Relaxed surfaces of Mo2As (P4/nmm)

Miller indices refer to the conventional cell with roughly a = 3.8 Å, c = 6.7 Å. A slab's termination, or an adsorbate's site, needn't be the most stable one. Unless it was free, the lattice is the bulk crystal's, which may come from another functional.

A (001) slab (4 As and 8 Mo atoms, net moment 0.3 μB), relaxed in r2SCAN:
12
Lattice="3.7389 0 0 0 3.7389 0 0 0 25.7558" pbc="T T F"
Mo 1.869 0 7.431
As 0 1.869 7.365
Mo 0 0 9.489
Mo 1.869 1.869 9.489
As 1.869 0 11.461
Mo 0 1.869 11.768
Mo 1.869 0 13.988
As 0 1.869 14.294
Mo 0 0 16.267
Mo 1.869 1.869 16.267
Mo 0 1.869 18.324
As 1.869 0 18.391
